Relaxed crystal structures

SrMn2P2 (P-3m1), relaxed in PBE:
{"group": "P-3m1", "cell": {"a": 4.027, "c": 7.048}, "sites": [["Sr", "1a", 0, 0, 0], ["Mn", "2d", "1/3", "2/3", 0.6126], ["P", "2d", "1/3", "2/3", 0.2879]]}

K2LiMnP2 (P-4m2), relaxed in PBE:
{"group": "P-4m2", "cell": {"a": 4.312, "c": 7.376}, "sites": [["Mn", "1a", 0, 0, 0], ["Li", "1b", 0.5, 0.5, 0], ["P", "2g", 0, 0.5, 0.1629], ["K", "2g", 0, 0.5, 0.653]]}

K2NaMnP2 (Ibam), relaxed in PBE:
{"group": "Ibam", "cell": {"a": 6.677, "b": 14.612, "c": 6.183}, "sites": [["Mn", "4a", 0, 0, 0.25], ["Na", "4b", 0.5, 0, 0.25], ["P", "8j", 0.1886, 0.0864, 0], ["K", "8j", 0.7441, 0.1767, 0]]}

MnSiP2 (I-42d), relaxed in PBE:
{"group": "I-42d", "cell": {"a": 5.474, "c": 10.259}, "sites": [["Mn", "4a", 0, 0, 0], ["Si", "4b", 0, 0, 0.5], ["P", "8d", 0.2675, 0.25, 0.125]]}

MnSi2P4 (Cm), relaxed in PBE:
{"group": "Cm", "cell": {"a": 6.446, "b": 7.159, "c": 5.406, "beta": 117.1}, "sites": [["Mn", "2a", 0, 0, 0], ["Si", "4b", 0.0653, 0.2125, 0.3497], ["P", "4b", 0.9347, 0.2227, 0.6738], ["P", "2a", 0.4104, 0, 0.1515], ["P", "2a", 0.5999, 0, 0.8783]]}

MnFeP4 (P2/m), relaxed in PBE:
{"group": "P2/m", "cell": {"a": 5.017, "b": 2.725, "c": 5.722, "beta": 89.71}, "sites": [["Mn", "1a", 0, 0, 0], ["Fe", "1h", 0.5, 0.5, 0.5], ["P", "2m", 0.1742, 0, 0.3726], ["P", "2n", 0.669, 0.5, 0.1323]]}

MnFeP4 (P21212), relaxed in PBE:
{"group": "P2_12_12", "cell": {"a": 5.031, "b": 5.737, "c": 5.403}, "sites": [["Mn", "2a", 0, 0, 0.1264], ["Fe", "2a", 0, 0, 0.6235], ["P", "4c", 0.1709, 0.3724, 0.1262], ["P", "4c", 0.1693, 0.3687, 0.6244]]}

MnFe2P6 (Pnnm), relaxed in PBE:
{"group": "Pnnm", "cell": {"a": 15.016, "b": 5.69, "c": 2.722}, "sites": [["Mn", "2a", 0, 0, 0], ["Fe", "4g", 0.3325, 0.0018, 0], ["P", "4g", 0.0586, 0.3732, 0], ["P", "4g", 0.389, 0.3693, 0], ["P", "4g", 0.2764, 0.6335, 0]]}

MnFe2P6 (P2/m), relaxed in PBE:
{"group": "P2/m", "cell": {"a": 7.578, "b": 2.721, "c": 11.513, "beta": 101.66}, "sites": [["Mn", "1a", 0, 0, 0], ["Mn", "1e", 0.5, 0.5, 0], ["Fe", "2m", 0.6679, 0, 0.335], ["Fe", "2n", 0.1678, 0.5, 0.3353], ["P", "2m", 0.307, 0, 0.0693], ["P", "2m", 0.9697, 0, 0.3998], ["P", "2m", 0.365, 0, 0.27], ["P", "2n", 0.691, 0.5, 0.1828], ["P", "2n", 0.3554, 0.5, 0.5128], ["P", "2n", 0.9792, 0.5, 0.1558]]}

MnFe2P6 (Pnnm), relaxed in PBE:
{"group": "Pnnm", "cell": {"a": 4.994, "b": 17.101, "c": 2.724}, "sites": [["Mn", "2a", 0, 0, 0], ["Fe", "4g", 0.0012, 0.3323, 0], ["P", "4g", 0.1751, 0.1247, 0], ["P", "4g", 0.1696, 0.4555, 0], ["P", "4g", 0.8313, 0.2109, 0]]}
